Relaxed point defects in WMoC (P31m)

Each is one defect in a periodic cell, named by the atoms that it adds and removes. Nearby atoms may have rearranged, and its site needn't be the most stable one. Unless it was free, the lattice is the bulk crystal's, which may come from another functional.

Cu in place of one W atom (C24CuMo24W23), relaxed in r2SCAN:
72
Lattice="0 0 -9.5037 -5.218 -9.0378 0 -5.218 9.0378 0" pbc="T T T"
C -5.226 0 -9.459
C -10.399 0 -9.408
Cu -8.533 0 -8.503
W -0.92 -1.533 -8.364
W -0.92 1.533 -8.364
W -3.474 -6.004 -8.3
W -6.112 -4.521 -8.312
W -3.481 -3.025 -8.315
W -6.123 -1.536 -8.316
W -3.486 0 -8.309
W -6.123 1.536 -8.316
W -3.481 3.025 -8.315
W -6.112 4.521 -8.312
W -3.474 6.004 -8.3
C -7.862 -1.496 -7.162
C -7.862 1.496 -7.162
C -5.229 -6.058 -7.137
C -5.223 -3.012 -7.118
C -2.614 -1.502 -7.112
C -2.614 1.502 -7.112
C -5.223 3.012 -7.118
C -5.229 6.058 -7.137
Mo -6.964 0 -5.964
Mo -4.33 -4.529 -5.944
Mo -6.953 -3.013 -5.919
Mo -1.75 -3.011 -5.93
Mo -9.5 -1.556 -5.888
Mo -4.36 -1.495 -5.919
Mo -1.735 0 -5.909
Mo -4.36 1.495 -5.919
Mo -9.5 1.556 -5.888
Mo -6.953 3.013 -5.919
Mo -1.75 3.011 -5.93
Mo -4.33 4.529 -5.944
C -2.611 -4.518 -4.753
C -10.404 0 -4.797
C -5.242 0 -4.759
C -2.611 4.518 -4.753
W -6.076 -7.537 -3.562
W -6.076 -4.53 -3.574
W -8.688 -3.013 -3.575
W -3.483 -3.011 -3.575
W -6.085 -1.511 -3.566
W -8.712 0 -3.551
W -3.478 0 -3.571
W -6.085 1.511 -3.566
W -8.688 3.013 -3.575
W -3.483 3.011 -3.575
W -6.076 4.53 -3.574
W -6.076 7.537 -3.562
C -5.216 -6.037 -2.356
C -5.227 -3.015 -2.372
C -7.837 -1.504 -2.36
C -2.612 -1.508 -2.384
C -7.837 1.504 -2.36
C -2.612 1.508 -2.384
C -5.227 3.015 -2.372
C -5.216 6.037 -2.356
Mo -6.862 0 -1.257
Mo -4.38 -7.577 -1.155
Mo -4.354 -4.519 -1.182
Mo -6.961 -2.991 -1.156
Mo -1.735 -2.994 -1.159
Mo -4.36 -1.49 -1.173
Mo -1.735 0 -1.196
Mo -4.36 1.49 -1.173
Mo -6.961 2.991 -1.156
Mo -1.735 2.994 -1.159
Mo -4.354 4.519 -1.182
Mo -4.38 7.577 -1.155
C -2.61 -4.514 -0.03
C -2.61 4.514 -0.03

Cu in place of one Mo atom (C24CuMo23W24), relaxed in r2SCAN:
72
Lattice="0 0 -9.5037 -5.218 -9.0378 0 -5.218 9.0378 0" pbc="T T T"
C -10.414 0 -9.501
C -5.243 0 -9.474
W -6.149 -1.554 -8.36
W -6.149 1.554 -8.36
W -6.074 -7.533 -8.33
W -3.482 -6.026 -8.322
W -6.095 -4.514 -8.309
W -3.47 -3.006 -8.322
W -8.677 0 -8.29
W -3.474 0 -8.348
W -3.47 3.006 -8.322
W -6.095 4.514 -8.309
W -3.482 6.026 -8.322
W -6.074 7.533 -8.33
C -5.212 -6.025 -7.127
C -5.205 -2.981 -7.124
C -7.785 -1.489 -7.095
C -2.606 -1.5 -7.145
C -7.785 1.489 -7.095
C -2.606 1.5 -7.145
C -5.205 2.981 -7.124
C -5.212 6.025 -7.127
Mo -6.96 -3.045 -5.953
Mo -6.96 3.045 -5.953
Mo -4.315 -4.507 -5.94
Mo -1.75 -3.03 -5.939
Mo -9.526 -1.529 -5.933
Mo -4.298 -1.53 -5.888
Mo -1.725 0 -5.943
Mo -9.526 1.529 -5.933
Mo -4.298 1.53 -5.888
Mo -1.75 3.03 -5.939
Mo -4.315 4.507 -5.94
Cu -7.156 0 -5.702
C -10.431 0 -4.801
C -5.265 0 -4.844
C -2.61 -4.512 -4.729
C -2.61 4.512 -4.729
W -6.082 -7.537 -3.578
W -6.077 -4.518 -3.569
W -8.692 -2.987 -3.591
W -3.487 -2.988 -3.588
W -6.068 -1.463 -3.589
W -3.476 0 -3.557
W -6.068 1.463 -3.589
W -8.692 2.987 -3.591
W -3.487 2.988 -3.588
W -6.077 4.518 -3.569
W -6.082 7.537 -3.578
W -8.786 0 -3.493
C -5.21 -6.022 -2.38
C -5.223 -3.003 -2.394
C -7.822 -1.507 -2.383
C -2.606 -1.506 -2.366
C -7.822 1.507 -2.383
C -2.606 1.506 -2.366
C -5.223 3.003 -2.394
C -5.21 6.022 -2.38
Mo -4.36 -7.534 -1.181
Mo -6.953 -6.024 -1.173
Mo -4.353 -4.512 -1.173
Mo -6.965 -3.018 -1.17
Mo -4.367 -1.496 -1.187
Mo -6.934 0 -1.198
Mo -1.734 0 -1.176
Mo -4.367 1.496 -1.187
Mo -6.965 3.018 -1.17
Mo -4.353 4.512 -1.173
Mo -6.953 6.024 -1.173
Mo -4.36 7.534 -1.181
C -7.824 -4.521 -0.008
C -7.824 4.521 -0.008

Cu in place of one C atom (C23CuMo24W24), relaxed in r2SCAN:
72
Lattice="0 0 -9.5037 -5.218 -9.0378 0 -5.218 9.0378 0" pbc="T T T"
C -7.832 -4.502 -9.501
C -5.197 0.002 -9.501
C -7.832 4.506 -9.501
C -10.432 0.002 -9.336
W -6.217 -7.3 -8.447
W -8.428 0.002 -8.447
W -6.217 7.304 -8.447
W -6.113 -4.494 -8.282
W -8.692 -3.012 -8.267
W -3.48 -3.047 -8.282
W -6.05 -1.491 -8.282
W -3.477 0.002 -8.267
W -6.05 1.494 -8.282
W -8.692 3.016 -8.267
W -3.481 3.051 -8.282
W -6.113 4.498 -8.282
C -5.216 -6.049 -7.083
C -5.214 -3.011 -7.087
C -7.845 -1.49 -7.082
C -2.582 -1.492 -7.082
Cu -10.432 0.002 -7.116
C -7.845 1.494 -7.083
C -2.582 1.496 -7.082
C -5.214 3.014 -7.087
C -5.216 6.053 -7.083
Mo -6.94 -6.047 -5.891
Mo -4.307 -4.509 -5.914
Mo -6.966 -3.047 -5.914
Mo -4.37 -1.476 -5.914
Mo -6.981 0.002 -5.891
Mo -4.37 1.48 -5.914
Mo -6.966 3.051 -5.914
Mo -4.307 4.513 -5.914
Mo -6.94 6.051 -5.891
Mo -9.47 -1.664 -5.693
Mo -1.92 0.002 -5.693
Mo -9.471 1.668 -5.693
C -7.815 -4.531 -4.71
C -5.231 0.002 -4.711
C -7.815 4.535 -4.71
W -6.06 -4.518 -3.551
W -3.486 -2.99 -3.551
W -6.097 -1.524 -3.55
W -6.097 1.528 -3.551
W -3.486 2.994 -3.55
W -6.06 4.522 -3.551
W -6.05 -7.589 -3.548
W -8.683 -3.027 -3.518
W -8.761 0.002 -3.548
W -3.495 0.002 -3.518
W -8.683 3.031 -3.518
W -6.05 7.593 -3.548
C -5.219 -6.041 -2.353
C -7.837 -1.491 -2.353
C -2.588 -1.499 -2.353
C -7.837 1.495 -2.353
C -2.588 1.503 -2.353
C -5.219 6.045 -2.353
C -5.214 -3.011 -2.342
C -5.214 3.015 -2.342
Mo -6.975 -5.986 -1.185
Mo -6.911 0.002 -1.185
Mo -6.975 5.99 -1.185
Mo -4.366 -4.519 -1.138
Mo -6.945 -2.991 -1.138
Mo -9.584 -1.467 -1.14
Mo -4.332 -1.522 -1.138
Mo -1.693 0.002 -1.14
Mo -9.584 1.471 -1.14
Mo -4.332 1.526 -1.138
Mo -6.945 2.995 -1.138
Mo -4.366 4.523 -1.138
